Relaxed structures: Pm-3m Ni3Ge(100) on Cmc21 Bi2GeO5(100)

5 cells of Ni3Ge(100) on 2 of Bi2GeO5(100), with [02-1] along [01-1]; the film is strained by −1.6% and −3.9% in the plane and +2.7% along its normal. The learned potential PET-MAD placed the film on the substrate, for up to three pairs of terminations. DFT then relaxed up to 6 Å on each side of the interface, with the rest of the substrate held and the rest of the film rigid, and the same atoms of each slab alone.

The interface (24 Bi, 32 Ge, 60 Ni and 60 O atoms), relaxed in r2SCAN+rVV10:
176
Lattice="5.356 5.4836 0 -5.356 5.4836 0 0 0 50.4" pbc="T T F"
O -3.546 4.865 6.658
O 1.809 4.865 6.658
O -0.868 6.119 6.66
O 4.488 6.119 6.66
Bi -0.03 4.469 7.547
Bi -0.03 9.953 7.547
Bi -2.708 6.511 7.552
Bi 2.648 6.511 7.552
O -1.944 5.014 9.036
O 3.412 5.013 9.036
O -4.623 5.96 9.039
O 0.733 5.96 9.039
O -1.409 2.351 9.871
O 1.27 3.139 9.868
O -1.409 7.835 9.871
O 1.269 8.623 9.868
Ge 0.226 1.696 10.158
Ge -2.452 3.795 10.156
Ge 2.904 3.795 10.156
Ge 0.226 7.179 10.158
O 0.362 1.156 11.805
O -2.316 4.335 11.803
O 3.04 4.335 11.803
O 0.362 6.64 11.805
Bi 0.017 4.258 12.803
Bi -2.661 6.71 12.803
Bi 2.695 6.71 12.803
Bi 0.017 9.741 12.803
O 1.461 2.69 14.102
O -1.217 2.794 14.102
O -3.895 5.431 14.073
O 1.461 5.431 14.073
O -1.217 5.536 14.073
O 4.139 5.536 14.073
O 1.461 8.173 14.102
O -1.217 8.278 14.102
Bi 0.017 1.516 15.372
Bi -2.661 3.968 15.372
Bi 2.695 3.968 15.372
Bi 0.017 6.999 15.372
O 0.452 3.678 16.485
O -2.226 7.29 16.485
O 3.13 7.29 16.485
O 0.452 9.161 16.485
Ge 0.166 4.457 18.005
O -1.546 4.992 18.005
O 3.81 4.992 18.005
O -4.224 5.975 18.005
O 1.132 5.975 18.005
Ge -2.512 6.511 18.005
Ge 2.844 6.511 18.005
Ge 0.166 9.94 18.005
O 0.452 3.678 19.525
O -2.226 7.29 19.525
O 3.13 7.29 19.525
O 0.452 9.161 19.525
Bi 0.017 1.516 20.639
Bi -2.661 3.968 20.639
Bi 2.695 3.968 20.639
Bi 0.017 6.999 20.639
O 1.461 2.69 21.908
O -1.217 2.794 21.908
O -3.895 5.431 21.938
O 1.461 5.431 21.938
O -1.217 5.536 21.938
O 4.139 5.536 21.938
O 1.461 8.173 21.908
O -1.217 8.278 21.908
Bi 0.017 4.258 23.208
Bi -2.661 6.71 23.208
Bi 2.695 6.71 23.208
Bi 0.017 9.741 23.208
O 3.116 4.519 24.249
O 0.432 0.995 24.293
O 0.348 6.479 24.257
O -2.211 4.436 24.362
Ge 0.26 1.747 25.849
O 1.095 3.326 25.779
Ge 2.8 3.821 25.799
Ge 0.091 7.169 25.824
Ge -2.478 3.636 25.869
O -1.62 7.768 25.908
O 1.176 8.588 25.91
O -1.483 2.142 26.025
O 3.17 4.731 27.22
O -4.46 6.372 27.217
O 0.208 6.241 27.272
O -2.208 4.44 27.38
Bi -2.47 6.377 28.199
Bi 2.299 6.431 28.342
Bi -0.083 9.719 28.851
Bi -0.16 3.485 29.162
O 1.613 4.878 29.605
O -3.642 5.196 29.619
O 4.139 6.068 29.57
O -0.531 6.653 30.169
Ni -3.007 3.928 30.95
Ni 2.273 3.833 31.1
Ni 1.178 6.13 31.074
Ni 3.438 7.242 31.055
Ni 0.161 8.28 31.05
Ni -0.926 5.015 31.158
Ni 4.454 5.005 31.198
Ni -4.061 6.222 31.188
Ni -1.946 7.234 31.231
Ni 0.171 2.812 31.462
Ge 1.777 7.744 32.832
Ni -1.561 3.399 32.941
Ni 2.783 5.58 32.932
Ge -1.433 8.886 32.931
Ni 0.733 9.897 32.907
Ge -0.387 1.12 32.992
Ni 1.849 2.259 33.008
Ge 0.706 4.481 33.006
Ge -2.525 5.564 32.975
Ni -0.336 6.641 33.029
Ni 0.145 2.808 34.727
Ni 4.44 5.008 34.749
Ni 3.359 7.206 34.748
Ni -3.073 3.907 34.777
Ni 2.305 3.91 34.777
Ni -0.92 4.989 34.776
Ni -4.124 6.099 34.765
Ni 1.235 6.109 34.796
Ni -1.962 7.197 34.793
Ni 0.164 8.307 34.75
Ge -0.379 1.165 36.579
Ni 1.764 2.262 36.579
Ni -1.45 3.359 36.579
Ge 0.692 4.455 36.579
Ge -2.521 5.552 36.579
Ni 2.835 5.552 36.579
Ni -0.379 6.649 36.579
Ge 1.764 7.746 36.579
Ge -1.45 8.842 36.579
Ni 0.692 9.939 36.579
Ni 0.157 2.81 38.388
Ni -3.057 3.907 38.388
Ni 2.299 3.907 38.388
Ni -0.914 5.004 38.388
Ni 4.442 5.004 38.388
Ni -4.128 6.101 38.388
Ni 1.228 6.101 38.388
Ni -1.986 7.197 38.388
Ni 3.37 7.197 38.388
Ni 0.157 8.294 38.388
Ge -0.379 1.165 40.175
Ni 1.762 2.263 40.189
Ni -1.452 3.36 40.189
Ge 0.692 4.455 40.175
Ge -2.521 5.552 40.175
Ni 2.833 5.553 40.189
Ni -0.38 6.65 40.189
Ge 1.763 7.746 40.175
Ge -1.45 8.842 40.175
Ni 0.691 9.94 40.189
Ni 0.157 2.811 41.994
Ni -3.057 3.908 41.994
Ni 2.3 3.908 41.992
Ni -0.914 5.005 41.992
Ni 4.442 5.005 41.994
Ni -4.128 6.101 41.992
Ni 1.228 6.102 41.994
Ni -1.986 7.198 41.994
Ni 3.371 7.198 41.992
Ni 0.157 8.295 41.992
Ge -0.377 1.166 43.762
Ni 1.764 2.263 43.769
Ni -1.45 3.36 43.769
Ge 0.694 4.456 43.762
Ge -2.519 5.553 43.762
Ni 2.835 5.553 43.769
Ni -0.379 6.65 43.769
Ge 1.766 7.746 43.762
Ge -1.448 8.843 43.762
Ni 0.693 9.94 43.769

The strained slab of Pm-3m Ni3Ge(100) alone (20 Ge and 60 Ni atoms), relaxed in r2SCAN+rVV10:
80
Lattice="5.356 5.4836 0 -5.356 5.4836 0 0 0 25.6" pbc="T T F"
Ni 0.174 2.814 6.505
Ni -3.04 3.911 6.505
Ni 2.316 3.911 6.515
Ni -0.897 5.008 6.515
Ni 4.459 5.008 6.505
Ni -4.111 6.104 6.515
Ni 1.245 6.104 6.505
Ni -1.969 7.201 6.505
Ni 3.387 7.201 6.515
Ni 0.174 8.298 6.515
Ge -0.362 1.169 8.238
Ge 0.709 4.459 8.238
Ge -2.504 5.556 8.238
Ge 1.781 7.749 8.238
Ge -1.433 8.846 8.238
Ni 1.78 2.266 8.271
Ni -1.433 3.362 8.271
Ni 2.852 5.556 8.271
Ni -0.362 6.653 8.271
Ni 0.709 9.943 8.271
Ni 0.174 2.814 10.066
Ni -3.04 3.91 10.066
Ni 2.316 3.91 10.067
Ni -0.897 5.007 10.067
Ni 4.459 5.007 10.066
Ni -4.111 6.104 10.067
Ni 1.245 6.104 10.066
Ni -1.969 7.201 10.066
Ni 3.388 7.201 10.067
Ni 0.174 8.297 10.067
Ge -0.361 1.168 11.875
Ni 1.781 2.265 11.875
Ni -1.433 3.362 11.875
Ge 0.71 4.458 11.875
Ge -2.504 5.555 11.875
Ni 2.852 5.555 11.875
Ni -0.361 6.652 11.875
Ge 1.781 7.749 11.875
Ge -1.433 8.845 11.875
Ni 0.71 9.942 11.875
Ni 0.174 2.813 13.684
Ni -3.039 3.91 13.684
Ni 2.317 3.91 13.684
Ni -0.897 5.007 13.684
Ni 4.459 5.007 13.684
Ni -4.111 6.104 13.684
Ni 1.245 6.104 13.684
Ni -1.968 7.2 13.684
Ni 3.388 7.2 13.684
Ni 0.174 8.297 13.684
Ge -0.362 1.168 15.471
Ni 1.779 2.266 15.485
Ni -1.434 3.363 15.485
Ge 0.709 4.458 15.471
Ge -2.504 5.555 15.471
Ni 2.85 5.556 15.485
Ni -0.363 6.653 15.485
Ge 1.781 7.748 15.471
Ge -1.433 8.845 15.471
Ni 0.708 9.943 15.485
Ni 0.174 2.814 17.29
Ni -3.039 3.911 17.29
Ni 2.317 3.911 17.288
Ni -0.897 5.008 17.288
Ni 4.459 5.008 17.29
Ni -4.11 6.104 17.288
Ni 1.245 6.104 17.29
Ni -1.968 7.201 17.29
Ni 3.388 7.201 17.288
Ni 0.174 8.298 17.288
Ge -0.36 1.169 19.058
Ni 1.781 2.266 19.065
Ni -1.432 3.363 19.065
Ge 0.712 4.459 19.058
Ge -2.502 5.556 19.058
Ni 2.852 5.556 19.065
Ni -0.361 6.653 19.065
Ge 1.783 7.749 19.058
Ge -1.431 8.846 19.058
Ni 0.71 9.943 19.065

The interface (24 Bi, 32 Ge, 60 Ni and 60 O atoms), relaxed in r2SCAN+rVV10:
176
Lattice="5.356 5.4836 0 -5.356 5.4836 0 0 0 51.2" pbc="T T F"
O -3.546 4.865 6.86
O 1.809 4.865 6.86
O -0.868 6.119 6.862
O 4.488 6.119 6.862
Bi -0.03 4.469 7.749
Bi -0.03 9.953 7.749
Bi -2.708 6.511 7.754
Bi 2.648 6.511 7.754
O -1.944 5.014 9.239
O 3.412 5.013 9.239
O -4.623 5.96 9.241
O 0.733 5.96 9.241
O -1.409 2.351 10.073
O 1.27 3.139 10.071
O -1.409 7.835 10.073
O 1.269 8.623 10.071
Ge 0.226 1.696 10.36
Ge -2.452 3.795 10.358
Ge 2.904 3.795 10.358
Ge 0.226 7.179 10.36
O 0.362 1.156 12.007
O -2.316 4.335 12.005
O 3.04 4.335 12.005
O 0.362 6.64 12.007
Bi 0.017 4.258 13.005
Bi -2.661 6.71 13.005
Bi 2.695 6.71 13.005
Bi 0.017 9.741 13.005
O 1.461 2.69 14.305
O -1.217 2.794 14.305
O -3.895 5.431 14.275
O 1.461 5.431 14.275
O -1.217 5.536 14.275
O 4.139 5.536 14.275
O 1.461 8.173 14.305
O -1.217 8.278 14.305
Bi 0.017 1.516 15.574
Bi -2.661 3.968 15.574
Bi 2.695 3.968 15.574
Bi 0.017 6.999 15.574
O 0.452 3.678 16.688
O -2.226 7.29 16.688
O 3.13 7.29 16.688
O 0.452 9.161 16.688
Ge 0.166 4.457 18.208
O -1.546 4.992 18.208
O 3.81 4.992 18.208
O -4.224 5.975 18.208
O 1.132 5.975 18.208
Ge -2.512 6.511 18.208
Ge 2.844 6.511 18.208
Ge 0.166 9.94 18.208
O 0.452 3.678 19.728
O -2.226 7.29 19.728
O 3.13 7.29 19.728
O 0.452 9.161 19.728
Bi 0.017 1.516 20.841
Bi -2.661 3.968 20.841
Bi 2.695 3.968 20.841
Bi 0.017 6.999 20.841
O 1.461 2.69 22.111
O -1.217 2.794 22.111
O -3.895 5.431 22.14
O 1.461 5.431 22.14
O -1.217 5.536 22.14
O 4.139 5.536 22.14
O 1.461 8.173 22.111
O -1.217 8.278 22.111
Bi 0.017 4.258 23.41
Bi -2.661 6.71 23.41
Bi 2.695 6.71 23.41
Bi 0.017 9.741 23.41
O -2.281 4.442 24.401
O 0.399 0.953 24.461
O 3.126 4.526 24.494
O 0.454 6.476 24.648
O 1.079 3.22 25.943
Ge 0.151 1.682 26.019
Ge -2.477 3.751 25.975
Ge 2.779 3.802 26.025
O -1.553 2.228 26.07
Ge 0.18 7.342 26.114
O -1.548 7.82 26.175
O 1.157 8.833 26.164
O -1.91 4.77 27.267
O 0.596 0.804 27.435
O 2.756 4.667 27.518
O 0.428 6.663 27.7
Bi 0.559 4.704 28.501
Bi -2.671 6.33 28.516
Bi -0.499 9.908 29.101
Bi 2.781 7.542 29.35
O -3.754 4.815 29.616
O -1.104 5.51 29.766
O 1.883 5.578 29.878
O -0.771 0.909 30.082
Ni 0.665 1.604 31.626
Ge -3.678 4.785 31.594
Ni -1.464 5.973 31.602
Ni 1.61 4.816 31.668
Ge -2.611 8.135 31.719
Ni -0.535 9.184 31.706
Ge -0.514 3.703 31.82
Ge 0.592 7.103 31.85
Ni 2.706 8.131 31.808
Ge 3.827 5.92 31.863
Ni -3.154 6.456 33.435
Ni 1.133 3.174 33.513
Ni -2.11 4.297 33.519
Ni 3.247 4.272 33.541
Ni 0.038 5.376 33.532
Ni 0.083 10.849 33.476
Ni -1.006 2.067 33.55
Ni 2.176 6.462 33.564
Ni -1.047 7.56 33.551
Ni 1.103 8.687 33.576
Ni 0.601 1.528 35.318
Ge -0.49 3.732 35.337
Ni 1.645 4.819 35.345
Ni -1.577 5.921 35.333
Ge -2.636 8.11 35.345
Ni 2.731 8.123 35.339
Ni -0.499 9.224 35.338
Ge -3.706 4.836 35.351
Ge 3.803 5.918 35.351
Ge 0.579 7.021 35.358
Ni -1.026 2.086 37.15
Ni 1.116 3.182 37.15
Ni -2.098 4.279 37.15
Ni 3.258 4.279 37.15
Ni 0.045 5.376 37.15
Ni -3.169 6.472 37.15
Ni 2.187 6.472 37.15
Ni -1.026 7.569 37.15
Ni 1.116 8.666 37.15
Ni 0.045 10.859 37.15
Ni 0.58 1.537 38.959
Ge -0.491 3.731 38.959
Ge -3.704 4.827 38.959
Ni 1.652 4.827 38.959
Ni -1.562 5.924 38.959
Ge 3.794 5.924 38.959
Ge 0.58 7.021 38.959
Ge -2.633 8.117 38.959
Ni 2.723 8.118 38.959
Ni -0.491 9.214 38.959
Ni -1.029 2.085 40.758
Ni 1.113 3.183 40.758
Ni -2.1 4.279 40.758
Ni 3.256 4.278 40.758
Ni 0.043 5.375 40.758
Ni -3.171 6.472 40.758
Ni 2.184 6.473 40.758
Ni -1.029 7.57 40.758
Ni 1.114 8.665 40.758
Ni 0.042 10.86 40.758
Ni 0.579 1.539 42.56
Ge -0.492 3.732 42.563
Ge -3.705 4.828 42.563
Ni 1.651 4.829 42.56
Ni -1.563 5.926 42.56
Ge 3.793 5.925 42.563
Ge 0.579 7.022 42.563
Ge -2.634 8.119 42.563
Ni 2.722 8.119 42.56
Ni -0.492 9.216 42.56
Ni -1.028 2.086 44.298
Ni 1.114 3.185 44.287
Ni -2.099 4.281 44.287
Ni 3.256 4.279 44.298
Ni 0.043 5.376 44.298
Ni -3.171 6.473 44.298
Ni 2.185 6.475 44.287
Ni -1.028 7.572 44.287
Ni 1.114 8.666 44.298
Ni 0.043 10.862 44.287

The strained slab of Pm-3m Ni3Ge(100) alone (20 Ge and 60 Ni atoms), relaxed in r2SCAN+rVV10:
80
Lattice="5.356 5.4836 0 -5.356 5.4836 0 0 0 25.6" pbc="T T F"
Ni 0.777 1.748 6.483
Ni -2.437 2.845 6.483
Ge -0.294 3.942 6.511
Ge -3.508 5.038 6.511
Ni 1.848 5.038 6.483
Ni -1.366 6.135 6.483
Ge 3.99 6.135 6.511
Ge 0.777 7.232 6.511
Ge -2.437 8.329 6.511
Ni -0.294 9.425 6.483
Ni -0.83 2.296 8.285
Ni 1.312 3.393 8.288
Ni -1.901 4.49 8.288
Ni 3.455 4.49 8.285
Ni -5.115 5.587 8.288
Ni 0.241 5.587 8.285
Ni -2.973 6.683 8.285
Ni 2.383 6.683 8.288
Ni -0.83 7.78 8.288
Ni 1.312 8.877 8.285
Ni 0.777 1.748 10.097
Ni -2.437 2.845 10.097
Ge -0.294 3.941 10.121
Ge -3.508 5.038 10.121
Ni 1.848 5.038 10.097
Ni -1.366 6.135 10.097
Ge 3.99 6.135 10.121
Ge 0.777 7.231 10.121
Ge -2.437 8.328 10.121
Ni -0.295 9.425 10.097
Ni -0.83 2.296 11.916
Ni 1.312 3.393 11.916
Ni -1.901 4.489 11.916
Ni 3.455 4.489 11.916
Ni -5.115 5.586 11.916
Ni 0.241 5.586 11.916
Ni -2.972 6.683 11.916
Ni 2.384 6.683 11.916
Ni -0.83 7.78 11.916
Ni 1.312 8.876 11.916
Ni 0.777 1.748 13.725
Ni -2.437 2.844 13.725
Ge -0.294 3.941 13.725
Ge -3.508 5.038 13.725
Ni 1.848 5.038 13.725
Ni -1.366 6.135 13.725
Ge 3.99 6.135 13.725
Ge 0.777 7.231 13.725
Ge -2.437 8.328 13.725
Ni -0.294 9.425 13.725
Ni -0.832 2.295 15.525
Ni 1.309 3.393 15.524
Ni -1.904 4.49 15.524
Ni 3.453 4.489 15.525
Ni -5.118 5.587 15.524
Ni 0.239 5.586 15.525
Ni -2.975 6.682 15.525
Ni 2.381 6.683 15.524
Ni -0.833 7.78 15.524
Ni 1.31 8.876 15.525
Ni 0.776 1.75 17.327
Ni -2.438 2.846 17.327
Ge -0.295 3.942 17.33
Ge -3.509 5.039 17.33
Ni 1.847 5.04 17.327
Ni -1.367 6.136 17.327
Ge 3.989 6.136 17.33
Ge 0.776 7.232 17.33
Ge -2.438 8.329 17.33
Ni -0.295 9.427 17.327
Ni -0.832 2.296 19.065
Ni 1.311 3.395 19.053
Ni -1.903 4.492 19.053
Ni 3.453 4.49 19.065
Ni -5.117 5.589 19.053
Ni 0.239 5.587 19.065
Ni -2.974 6.683 19.065
Ni 2.382 6.685 19.053
Ni -0.832 7.782 19.053
Ni 1.31 8.877 19.065
